Relaxed structures from a DFT study of interstitial C near the interface of SiO2 on the polar faces of 4H-SiC

They can include metastable forms and reference structures, such as a clean host or a free molecule. Learned potentials proposed many of the starting structures, and made any amorphous part.

A periodic cell (C92H8O63Si120, charge +1, net moment 1 μB), relaxed in r2SCAN:
283
Lattice="11.0972 0 0 -0.4268 11.089 0 -0.8096 0.6209 25.9901" pbc="T T T"
C 4.074 4.637 0.483
C 4.94 1.642 0.633
C 6.19 6.855 0.643
C 3.189 7.627 0.595
C 10.862 0.112 0.75
C 7.974 1.049 0.72
C 1.895 2.384 0.749
C 0.984 5.303 0.711
C 8.289 9.027 0.678
C 5.322 9.842 0.719
C 2.329 10.56 0.738
C 10.025 3.054 0.774
C 7.046 3.891 0.761
C 9.202 6.067 0.804
C 0.194 8.286 0.786
Si 2.765 5.854 1.136
Si 3.635 2.901 1.215
Si 4.923 8.1 1.224
Si 7.05 10.33 1.233
Si 6.604 2.179 1.33
Si 5.751 5.135 1.258
Si 7.872 7.32 1.323
Si 1.906 8.817 1.309
Si 4.045 11.045 1.33
Si 1.47 0.66 1.36
Si 0.615 3.582 1.368
Si 8.749 4.319 1.375
Si -0.208 6.585 1.43
Si 9.995 9.499 1.357
Si 9.646 1.369 1.478
C 2.756 5.836 3.104
C 4.972 8.099 3.085
C 1.476 0.669 3.25
C 6.596 2.158 3.227
C 3.626 2.893 3.156
C 5.731 5.127 3.173
C 7.899 7.32 3.217
C 1.905 8.808 3.208
C 10.01 9.522 3.248
C 7.054 10.326 3.169
C 4.046 11.021 3.22
C 9.611 1.395 3.319
C 0.625 3.612 3.254
C 8.74 4.36 3.254
C -0.197 6.574 3.288
Si 4.439 6.396 3.72
Si 6.177 0.429 3.832
Si 3.197 1.162 3.834
Si 5.31 3.403 3.819
Si 2.347 4.121 3.803
Si 7.442 5.601 3.829
Si 6.628 8.584 3.779
Si 3.628 9.251 3.766
Si 0.218 1.898 3.907
Si 8.302 2.636 3.875
Si 10.451 4.849 3.881
Si 1.537 7.079 3.866
Si 9.602 7.8 3.873
Si 0.626 10.027 3.86
Si 8.741 10.758 3.879
C 3.719 7.706 5.145
C 6.169 0.415 5.741
C 5.295 3.42 5.735
C 2.328 4.095 5.73
C 7.433 5.61 5.735
C 4.38 6.411 5.74
C 6.627 8.584 5.716
C 3.197 1.126 5.752
C 0.201 1.888 5.789
C 8.287 2.628 5.763
C 10.423 4.835 5.768
C 1.426 7.041 5.779
C 9.579 7.808 5.766
C 3.584 9.185 5.754
C 0.607 10.027 5.767
C 8.729 10.761 5.769
Si 1.477 0.658 6.405
Si 9.578 1.398 6.385
Si 6.578 2.153 6.375
Si 3.609 2.876 6.388
Si 0.619 3.614 6.384
Si 8.715 4.352 6.373
Si 5.75 5.133 6.378
Si 2.676 5.795 6.426
Si -0.265 6.556 6.39
Si 7.885 7.327 6.366
Si 1.817 8.771 6.426
Si 9.999 9.531 6.4
Si 7.038 10.304 6.397
Si 4.069 11.019 6.404
Si 5.057 8.121 6.511
C 5.711 5.121 8.25
C 7.853 7.333 8.245
C 1.473 0.665 8.294
C 9.57 1.391 8.259
C 6.569 2.127 8.258
C 3.604 2.878 8.286
C 0.632 3.624 8.264
C 8.715 4.356 8.252
C 2.74 5.833 8.303
C -0.236 6.573 8.266
C 4.888 8.065 8.324
C 1.89 8.789 8.298
C 10.002 9.533 8.286
C 7.01 10.282 8.29
C 4.03 11.003 8.288
Si 6.983 3.854 8.85
Si 7.87 0.923 8.927
Si 4.874 1.651 8.949
Si 1.898 2.397 8.936
Si 10.027 3.104 8.864
Si 4.021 4.599 8.935
Si 1.027 5.338 8.938
Si 9.147 6.108 8.851
Si 6.175 6.819 8.932
Si 3.163 7.557 8.943
Si 0.174 8.292 8.926
Si 8.292 9.047 8.921
Si 2.318 10.52 8.931
Si -0.673 11.265 8.92
Si 5.315 9.802 8.963
C 10.039 3.094 10.723
C 6.972 3.847 10.698
C 9.147 6.117 10.695
C 7.869 0.922 10.835
C 1.897 2.408 10.839
C 4.028 4.606 10.836
C 1.038 5.34 10.84
C 6.159 6.827 10.812
C 3.183 7.565 10.837
C 0.18 8.292 10.81
C 8.286 9.044 10.812
C 5.303 9.785 10.849
C 2.319 10.521 10.814
C -0.678 11.273 10.81
C 4.87 1.646 10.874
Si 8.72 4.351 11.126
Si 1.462 0.674 11.428
Si 5.76 5.087 11.417
Si -0.272 6.558 11.426
Si 7.875 7.299 11.421
Si 1.884 8.798 11.443
Si 10.003 9.543 11.421
Si 9.578 1.425 11.473
Si 6.595 2.161 11.47
Si 3.589 2.897 11.519
Si 0.591 3.618 11.479
Si 2.752 5.839 11.479
Si 4.892 8.059 11.493
Si 7.016 10.281 11.467
Si 4.01 10.998 11.503
C 8.726 4.336 12.849
C 1.467 0.675 13.281
C 5.804 5.077 13.291
C -0.297 6.532 13.324
C 7.891 7.27 13.312
C 1.867 8.795 13.312
C 10.006 9.558 13.287
C 7.012 10.279 13.349
C 9.574 1.451 13.448
C 6.608 2.174 13.399
C 0.554 3.623 13.427
C 2.773 5.857 13.379
C 4.909 8.053 13.427
C 4.009 10.978 13.417
C 3.572 2.918 13.476
Si 7.625 5.435 13.827
Si 8.344 2.876 13.908
Si 10.183 4.79 13.878
Si 4.544 6.296 13.95
Si 1.41 7.071 13.923
Si 9.586 7.816 13.88
Si 0.608 10.045 13.911
Si 6.158 0.426 13.987
Si 3.153 1.145 13.983
Si 0.217 1.872 14.015
Si 5.336 3.409 13.987
Si 6.653 8.527 13.993
Si 8.72 10.778 13.957
Si 2.236 4.193 14.065
Si 3.545 9.214 14.057
C 8.707 4.404 15.174
H 1.251 7.147 15.369
O 9.528 7.953 15.508
O 6.043 0.428 15.599
O 2.951 1.027 15.611
O 5.5 3.621 15.615
O 4.785 6.16 15.575
O 6.979 8.569 15.623
O 0.663 10.215 15.554
O 8.725 10.525 15.587
O 0.426 1.662 15.671
O 1.981 4.479 15.677
O 3.315 8.938 15.669
Si 1.526 0.547 16.247
Si 8.477 9.016 16.164
H 8.688 4.444 16.26
Si 5.175 4.91 16.548
H 10.401 1.767 17.108
Si 2.385 5.129 17.12
O 2.432 6.746 17.111
Si 3.072 8.241 17.134
Si 6.215 0.745 17.163
O 7.443 1.783 17.311
O 3.866 4.563 17.427
O 6.267 5.279 17.672
O 8.746 8.97 17.729
O 4.879 1.454 17.76
O 4.539 8.172 17.794
O 1.222 11.508 17.844
O 6.075 10.402 17.879
O 10.008 1.529 17.959
O 2.086 9.107 18.081
O 1.483 4.571 18.339
Si 8.598 2.157 18.384
O 8.717 3.78 18.511
Si 5.571 9.062 18.649
O 8.944 6.486 18.702
Si 8.383 7.988 18.959
Si 1.47 10.325 18.956
O 6.77 8.062 19.062
Si 4.55 2.212 19.16
O 2.986 2.594 19.285
Si 5.88 5.037 19.273
O 5.483 3.481 19.428
Si 8.701 5.078 19.484
O 0.048 10.016 19.644
Si 1.874 3.692 19.661
H 4.83 5.933 19.745
O 8.146 1.459 19.773
O 4.834 9.548 19.988
O 7.23 5.228 20.147
O 0.522 2.984 20.208
O 2.49 10.667 20.189
O 4.96 1.158 20.306
O 9.038 8.586 20.296
O 9.806 4.871 20.637
Si 4.046 10.76 20.682
Si 10.082 9.7 20.818
O 2.43 4.647 20.878
Si 8.662 1.174 21.272
Si -0.522 3.604 21.296
O 9.247 10.996 21.309
O 9.508 2.484 21.731
O 1.051 6.705 21.737
O -0.226 9.043 22.074
O 7.345 0.936 22.205
Si 1.645 5.254 22.165
O 4.515 10.661 22.232
O 0.402 4.229 22.498
Si 0.197 7.647 22.739
Si 5.625 11.52 23.058
O 9.969 6.808 23.193
O 2.529 5.521 23.499
O 5.231 1.564 23.838
O 1.15 7.919 24.029
O 8.838 4.47 24.091
O 4.114 3.701 24.203
O 3.954 8.182 24.242
O 6.704 8.246 24.235
O 9.78 2.041 24.312
O 5.093 5.982 24.268
O 2.402 10.12 24.313
O 8.726 10.378 24.317
O 6.177 10.652 24.295
O 0.01 11.239 24.318
O 2.626 1.59 24.356
Si 9.6 5.886 24.457
Si 3.688 5.179 24.576
Si 4.081 2.209 24.735
Si 2.455 8.561 24.73
Si 5.348 7.505 24.766
Si 7.334 9.667 24.807
Si 1.51 11.32 24.881
Si 9.645 11.631 24.869
Si 8.809 3.131 25.031
O 7.455 2.152 25.316
O -0.086 5.665 25.276
O 8.562 6.771 25.348
H 1.002 3.017 25.643
H 4.488 10.521 25.619
H 6.27 4.496 25.656
H -0.645 8.851 25.681

A periodic cell (C92H8O63Si120, charge +2), relaxed in r2SCAN:
283
Lattice="11.0972 0 0 -0.4268 11.089 0 -0.8096 0.6209 25.9901" pbc="T T T"
C 4.064 4.655 0.461
C 4.932 1.67 0.621
C 6.168 6.889 0.641
C 3.174 7.652 0.568
C 10.854 0.128 0.742
C 7.968 1.068 0.705
C 1.888 2.4 0.741
C 7.044 3.907 0.744
C 0.967 5.317 0.689
C 8.281 9.043 0.672
C 5.314 9.884 0.692
C 2.322 10.579 0.73
C 10.015 3.07 0.764
C 9.188 6.084 0.794
C 0.187 8.305 0.78
Si 2.748 5.876 1.081
Si 3.628 2.922 1.198
Si 5.749 5.15 1.21
Si 4.894 8.157 1.19
Si 7.045 10.354 1.212
Si 6.598 2.195 1.314
Si 7.859 7.339 1.312
Si 1.9 8.836 1.3
Si 9.986 9.516 1.346
Si 4.035 11.079 1.315
Si 1.461 0.675 1.35
Si 0.605 3.595 1.352
Si 8.745 4.334 1.364
Si -0.222 6.603 1.409
Si 9.64 1.383 1.465
C 3.619 2.921 3.149
C 2.744 5.866 3.075
C 4.902 8.174 3.063
C 1.471 0.679 3.242
C 6.597 2.177 3.213
C 0.621 3.626 3.243
C 8.732 4.372 3.249
C 5.732 5.136 3.151
C 7.876 7.331 3.214
C 1.909 8.815 3.211
C 10.003 9.531 3.239
C 7.044 10.344 3.151
C 4.039 11.07 3.207
C 9.606 1.405 3.308
C -0.216 6.582 3.275
Si 4.464 6.444 3.479
Si 6.177 0.449 3.828
Si 3.182 1.195 3.832
Si 5.309 3.4 3.812
Si 2.338 4.137 3.789
Si 7.437 5.607 3.831
Si 1.498 7.084 3.828
Si 6.608 8.61 3.765
Si 3.608 9.348 3.798
Si 0.212 1.904 3.898
Si 8.303 2.643 3.87
Si 10.444 4.854 3.873
Si 9.584 7.815 3.867
Si 0.619 10.036 3.859
Si 8.735 10.767 3.869
C 4.538 6.77 5.337
C 6.175 0.404 5.734
C 3.174 1.172 5.745
C 5.315 3.318 5.733
C 2.306 4.074 5.723
C 7.426 5.582 5.748
C 6.623 8.589 5.696
C 3.591 9.344 5.722
C 0.193 1.876 5.781
C 8.3 2.624 5.761
C 10.438 4.844 5.762
C 1.499 7.055 5.751
C 9.575 7.801 5.758
C 0.623 10.015 5.762
C 8.736 10.754 5.76
C 4.326 5.824 6.142
Si 1.476 0.654 6.404
Si 9.58 1.386 6.39
Si 6.612 2.092 6.384
Si 3.6 2.864 6.402
Si 0.593 3.589 6.39
Si 8.742 4.342 6.382
Si -0.245 6.575 6.38
Si 7.864 7.321 6.37
Si 4.947 8.315 6.406
Si 1.903 8.795 6.396
Si 10.011 9.525 6.398
Si 7.044 10.302 6.393
Si 4.033 11.062 6.388
Si 5.894 4.878 6.515
Si 2.502 5.714 6.539
C 7.858 7.324 8.238
C 4.881 8.047 8.249
C 1.476 0.66 8.291
C 9.574 1.378 8.261
C 6.585 2.109 8.268
C 3.61 2.874 8.293
C 0.634 3.614 8.268
C 8.732 4.342 8.258
C 5.749 5.072 8.332
C -0.223 6.571 8.256
C 1.904 8.789 8.278
C 10.009 9.525 8.28
C 7.015 10.268 8.283
C 4.033 11.014 8.283
C 2.717 5.816 8.366
Si 7.879 0.901 8.939
Si 1.901 2.385 8.947
Si 10.034 3.085 8.877
Si 7.026 3.812 8.905
Si 9.154 6.103 8.85
Si 6.177 6.824 8.915
Si 3.17 7.566 8.941
Si 0.19 8.293 8.919
Si 8.299 9.038 8.92
Si 5.311 9.788 8.945
Si 2.327 10.517 8.93
Si -0.666 11.254 8.924
Si 4.884 1.64 8.964
Si 4.024 4.575 8.978
Si 1.001 5.322 8.981
C 10.047 3.081 10.731
C 6.989 3.827 10.734
C 9.154 6.108 10.693
C 7.876 0.908 10.841
C 1.903 2.4 10.845
C 6.159 6.82 10.799
C 3.19 7.558 10.833
C 0.189 8.284 10.803
C 8.293 9.033 10.807
C 5.306 9.771 10.835
C 2.324 10.514 10.81
C -0.671 11.263 10.81
C 4.878 1.639 10.883
C 4.033 4.594 10.858
C 1.034 5.328 10.862
Si 8.738 4.343 11.145
Si 1.468 0.663 11.433
Si 5.77 5.081 11.429
Si -0.27 6.556 11.439
Si 7.877 7.291 11.42
Si 1.891 8.791 11.444
Si 10.01 9.533 11.422
Si 9.584 1.411 11.484
Si 6.604 2.142 11.494
Si 3.595 2.884 11.538
Si 0.596 3.603 11.499
Si 2.757 5.834 11.492
Si 4.897 8.05 11.494
Si 7.019 10.266 11.467
Si 4.016 10.986 11.504
C 8.739 4.33 12.863
C 1.473 0.666 13.282
C 5.812 5.071 13.297
C -0.293 6.527 13.331
C 7.895 7.261 13.309
C 1.873 8.787 13.311
C 10.011 9.549 13.286
C 7.015 10.268 13.346
C 6.616 2.163 13.414
C 0.56 3.614 13.436
C 2.778 5.851 13.385
C 4.914 8.045 13.424
C 4.015 10.968 13.414
C 9.581 1.442 13.452
C 3.579 2.909 13.485
Si 7.633 5.429 13.837
Si 8.353 2.868 13.921
Si 10.193 4.784 13.895
Si 1.415 7.067 13.93
Si 9.588 7.81 13.885
Si 0.613 10.037 13.914
Si 6.162 0.412 13.996
Si 3.16 1.133 13.988
Si 0.224 1.861 14.023
Si 5.344 3.402 13.998
Si 4.55 6.29 13.957
Si 6.656 8.518 13.995
Si 8.724 10.767 13.958
Si 2.242 4.185 14.075
Si 3.55 9.205 14.06
C 8.714 4.398 15.186
H 1.253 7.146 15.375
O 9.527 7.946 15.51
O 6.039 0.408 15.604
O 2.958 1.011 15.614
O 5.506 3.619 15.622
O 4.789 6.156 15.579
O 6.98 8.56 15.621
O 0.665 10.206 15.555
O 8.725 10.516 15.585
O 0.434 1.654 15.675
O 1.982 4.475 15.681
O 3.317 8.927 15.667
Si 8.476 9.009 16.169
Si 1.532 0.537 16.252
H 8.692 4.439 16.271
Si 5.178 4.907 16.558
H 10.416 1.771 17.128
Si 2.385 5.125 17.126
O 2.431 6.741 17.112
Si 3.073 8.235 17.138
Si 6.218 0.736 17.168
O 7.448 1.774 17.299
O 3.866 4.558 17.431
O 6.268 5.277 17.68
O 8.742 8.968 17.732
O 4.884 1.451 17.762
O 4.541 8.167 17.794
O 1.226 11.506 17.847
O 6.078 10.396 17.888
O 10.009 1.523 17.969
O 2.087 9.104 18.08
O 1.479 4.562 18.338
Si 8.596 2.157 18.377
O 8.716 3.779 18.498
O 8.944 6.484 18.696
Si 5.57 9.055 18.655
Si 8.38 7.983 18.961
Si 1.469 10.32 18.957
O 6.769 8.055 19.068
Si 4.553 2.208 19.162
O 2.989 2.589 19.288
Si 5.883 5.032 19.282
O 5.485 3.477 19.434
Si 8.702 5.075 19.475
O 0.042 10.015 19.636
Si 1.874 3.684 19.659
O 8.132 1.468 19.768
H 4.833 5.928 19.757
O 4.83 9.538 19.992
O 0.527 2.973 20.214
O 7.237 5.221 20.15
O 2.484 10.659 20.194
O 4.959 1.151 20.308
O 9.037 8.581 20.298
O 9.812 4.868 20.625
Si 4.041 10.753 20.68
Si 10.074 9.706 20.807
O 2.425 4.649 20.873
Si 8.654 1.181 21.262
Si -0.524 3.601 21.289
O 9.235 11 21.299
O 9.503 2.486 21.731
O 1.04 6.714 21.725
Si 1.632 5.261 22.149
O -0.232 9.061 22.07
O 7.341 0.944 22.203
O 4.51 10.658 22.234
O 0.394 4.236 22.495
Si 0.185 7.66 22.719
Si 5.618 11.527 23.046
O 9.955 6.825 23.18
O 2.519 5.537 23.485
O 5.221 1.568 23.833
O 1.137 7.929 24.016
O 8.814 4.489 24.084
O 4.123 3.72 24.188
O 3.944 8.206 24.228
O 6.699 8.259 24.232
O 9.775 2.06 24.309
O 5.088 6.006 24.271
O 2.391 10.144 24.295
O 8.723 10.391 24.314
O 6.172 10.668 24.294
O 0.002 11.258 24.311
O 2.614 1.618 24.355
Si 9.583 5.901 24.437
Si 3.682 5.196 24.548
Si 4.076 2.228 24.717
Si 2.439 8.584 24.699
Si 5.336 7.533 24.752
Si 7.33 9.683 24.796
Si 1.502 11.342 24.866
Si 9.637 11.648 24.857
Si 8.798 3.148 25.016
O 7.444 2.173 25.305
O -0.104 5.668 25.261
O 8.557 6.792 25.341
H 0.997 3.03 25.635
H 6.274 4.506 25.638
H 4.485 10.578 25.592
H -0.646 8.873 25.675

A periodic cell (C92H8O63Si120, charge +2), relaxed in r2SCAN:
283
Lattice="11.0972 0 0 -0.4268 11.089 0 -0.8096 0.6209 25.9901" pbc="T T T"
C 4.076 4.611 0.446
C 4.943 1.621 0.622
C 6.179 6.844 0.641
C 3.184 7.609 0.586
C 10.868 0.09 0.74
C 7.987 1.007 0.705
C 1.901 2.361 0.738
C 7.083 3.837 0.674
C 0.977 5.278 0.686
C 8.293 9.003 0.673
C 2.333 10.541 0.737
C 10.039 3.023 0.761
C 9.198 6.043 0.789
C 0.198 8.27 0.784
C 5.321 9.808 0.755
Si 5.794 5.076 1.143
Si 2.759 5.83 1.079
Si 3.639 2.882 1.192
Si 7.055 10.297 1.237
Si 6.62 2.143 1.292
Si 8.765 4.286 1.339
Si 7.868 7.303 1.312
Si 4.897 8.073 1.254
Si 1.911 8.802 1.31
Si 9.996 9.481 1.348
Si 4.045 11.03 1.331
Si 1.472 0.64 1.352
Si 0.623 3.557 1.354
Si -0.212 6.567 1.403
Si 9.653 1.34 1.467
C 5.803 5.033 3.033
C 3.63 2.885 3.143
C 2.753 5.817 3.07
C 1.48 0.654 3.244
C 6.619 2.121 3.194
C 0.635 3.595 3.246
C 8.758 4.33 3.225
C 7.882 7.303 3.213
C 4.893 8.047 3.175
C 1.916 8.79 3.219
C 10.009 9.505 3.242
C 7.044 10.286 3.175
C 4.047 11.018 3.223
C 9.616 1.368 3.311
C -0.208 6.555 3.268
Si 4.513 6.256 3.466
Si 6.185 0.408 3.833
Si 3.191 1.166 3.835
Si 5.336 3.347 3.771
Si 2.35 4.112 3.796
Si 7.468 5.566 3.783
Si 1.503 7.063 3.82
Si 6.599 8.555 3.814
Si 3.612 9.295 3.837
Si 0.22 1.881 3.901
Si 8.315 2.611 3.86
Si 10.459 4.828 3.864
Si 9.589 7.793 3.866
Si 0.623 10.017 3.864
Si 8.736 10.735 3.879
C 4.716 6.015 5.318
C 6.171 0.408 5.739
C 3.172 1.199 5.748
C 5.323 3.332 5.705
C 2.343 4.151 5.738
C 7.471 5.587 5.705
C 1.44 7.102 5.737
C 6.565 8.568 5.741
C 0.201 1.897 5.783
C 8.303 2.623 5.751
C 10.447 4.848 5.753
C 9.556 7.813 5.757
C 3.574 9.365 5.751
C 0.609 10.038 5.767
C 8.725 10.754 5.768
C 4.096 6.724 6.153
Si 1.474 0.675 6.407
Si 9.583 1.392 6.386
Si 6.611 2.104 6.377
Si 3.608 2.903 6.395
Si 0.621 3.615 6.388
Si 8.755 4.338 6.369
Si 5.901 4.932 6.393
Si -0.276 6.584 6.377
Si 7.849 7.331 6.371
Si 1.878 8.828 6.406
Si 10.002 9.536 6.403
Si 7.03 10.297 6.404
Si 4.027 11.088 6.397
Si 2.482 5.819 6.539
Si 4.9 8.364 6.537
C 8.72 4.367 8.243
C 5.706 5.132 8.226
C 7.848 7.343 8.239
C 1.471 0.682 8.294
C 9.572 1.4 8.257
C 6.575 2.137 8.258
C 3.604 2.901 8.286
C 0.63 3.638 8.266
C -0.232 6.591 8.253
C 1.895 8.812 8.288
C 10.001 9.544 8.284
C 7.009 10.298 8.296
C 4.028 11.045 8.295
C 2.71 5.851 8.366
C 4.882 8.125 8.36
Si 9.144 6.124 8.847
Si 7.875 0.934 8.938
Si 1.897 2.41 8.945
Si 10.027 3.11 8.87
Si 6.993 3.861 8.86
Si 4.014 4.609 8.947
Si 6.165 6.855 8.917
Si 0.18 8.314 8.925
Si 8.29 9.061 8.925
Si 2.321 10.544 8.938
Si -0.672 11.276 8.925
Si 4.874 1.673 8.962
Si 0.995 5.345 8.978
Si 3.16 7.601 8.977
Si 5.313 9.848 8.994
C 10.037 3.108 10.725
C 6.97 3.866 10.699
C 9.146 6.134 10.69
C 7.868 0.94 10.84
C 1.895 2.426 10.843
C 4.026 4.627 10.838
C 6.151 6.844 10.8
C 0.18 8.308 10.808
C 8.282 9.059 10.813
C 2.316 10.54 10.819
C -0.68 11.288 10.811
C 4.868 1.67 10.881
C 1.026 5.355 10.86
C 3.177 7.588 10.856
C 5.301 9.814 10.869
Si 8.721 4.369 11.132
Si 1.459 0.691 11.436
Si 5.758 5.109 11.422
Si -0.279 6.58 11.438
Si 7.869 7.315 11.421
Si 10.001 9.559 11.426
Si 9.576 1.44 11.483
Si 6.594 2.179 11.481
Si 3.587 2.916 11.53
Si 0.586 3.629 11.494
Si 2.748 5.859 11.492
Si 4.89 8.08 11.503
Si 1.878 8.82 11.457
Si 7.016 10.3 11.48
Si 4.005 11.022 11.518
C 8.724 4.353 12.852
C 1.463 0.694 13.286
C 5.802 5.095 13.292
C -0.303 6.551 13.329
C 7.886 7.286 13.309
C 1.862 8.814 13.32
C 10.003 9.575 13.289
C 6.606 2.192 13.404
C 0.549 3.639 13.433
C 2.769 5.874 13.385
C 4.907 8.071 13.431
C 7.011 10.297 13.356
C 4.004 10.998 13.425
C 9.572 1.468 13.453
C 3.569 2.937 13.48
Si 7.622 5.453 13.831
Si 8.341 2.894 13.915
Si 10.179 4.807 13.886
Si 1.405 7.09 13.932
Si 9.58 7.834 13.885
Si 0.603 10.063 13.919
Si 6.155 0.443 13.996
Si 3.148 1.164 13.993
Si 0.213 1.888 14.025
Si 5.334 3.428 13.993
Si 4.541 6.314 13.958
Si 6.65 8.544 14
Si 8.717 10.794 13.966
Si 2.231 4.21 14.073
Si 3.541 9.232 14.067
C 8.703 4.422 15.178
H 1.243 7.162 15.377
O 9.522 7.968 15.511
O 6.036 0.442 15.604
O 2.944 1.046 15.62
O 5.498 3.639 15.618
O 4.783 6.175 15.579
O 6.977 8.583 15.626
O 0.657 10.234 15.559
O 8.723 10.539 15.593
O 0.421 1.679 15.678
O 1.972 4.495 15.678
O 3.31 8.95 15.673
Si 8.473 9.031 16.173
Si 1.52 0.564 16.258
H 8.682 4.462 16.264
Si 5.17 4.925 16.557
H 10.4 1.785 17.129
Si 2.376 5.142 17.124
O 2.422 6.758 17.112
Si 3.067 8.251 17.141
Si 6.213 0.751 17.171
O 7.44 1.791 17.312
O 3.857 4.575 17.428
O 6.26 5.292 17.681
O 8.742 8.981 17.736
O 4.878 1.456 17.77
O 4.535 8.178 17.795
O 1.641 0.433 17.853
O 6.076 10.405 17.876
O 10.001 1.533 17.973
O 2.083 9.121 18.083
O 1.469 4.574 18.333
Si 8.59 2.164 18.389
O 8.709 3.786 18.512
Si 5.567 9.069 18.65
O 8.938 6.493 18.702
Si 8.377 7.994 18.963
Si 1.464 10.335 18.961
O 6.765 8.068 19.066
Si 4.545 2.22 19.166
O 2.978 2.596 19.279
Si 5.874 5.047 19.282
O 5.473 3.492 19.433
Si 8.694 5.086 19.483
O 0.043 10.018 19.647
Si 1.863 3.69 19.651
O 8.131 1.464 19.778
H 4.824 5.944 19.756
O 4.829 9.56 19.985
O 0.514 2.983 20.205
O 7.226 5.235 20.153
O 2.481 10.675 20.196
O 4.95 1.17 20.32
O 9.031 8.59 20.302
O 9.802 4.878 20.635
Si 4.038 10.768 20.681
Si 10.075 9.705 20.818
O 2.422 4.651 20.864
Si 8.656 1.178 21.271
Si -0.531 3.607 21.288
O 9.247 11.004 21.312
O 9.496 2.492 21.733
O 1.047 6.715 21.728
Si 1.634 5.258 22.143
O -0.237 9.049 22.081
O 7.349 0.925 22.218
O 4.507 10.658 22.234
O 0.394 4.236 22.492
Si 0.187 7.649 22.728
Si 5.624 11.505 23.057
O 9.964 6.799 23.183
O 2.528 5.525 23.475
O 5.242 1.549 23.853
O 1.138 7.914 24.031
O 8.831 4.447 24.089
O 4.107 3.683 24.177
O 3.948 8.165 24.228
O 6.707 8.225 24.232
O 9.821 2.024 24.299
O 5.095 5.97 24.273
O 2.42 10.111 24.315
O 8.721 10.364 24.311
O 6.161 10.626 24.299
O 0.015 11.194 24.319
O 2.617 1.577 24.353
Si 9.594 5.866 24.434
Si 3.683 5.162 24.537
Si 4.075 2.193 24.718
Si 2.452 8.55 24.713
Si 5.342 7.501 24.752
Si 7.331 9.652 24.796
Si 1.513 11.302 24.875
Si 9.651 11.607 24.855
Si 8.833 3.098 25.013
O 7.502 2.083 25.302
O -0.094 5.632 25.259
O 8.568 6.76 25.336
H 1.004 2.992 25.632
H 6.346 4.4 25.573
H -0.629 8.847 25.678
H 4.483 10.452 25.651
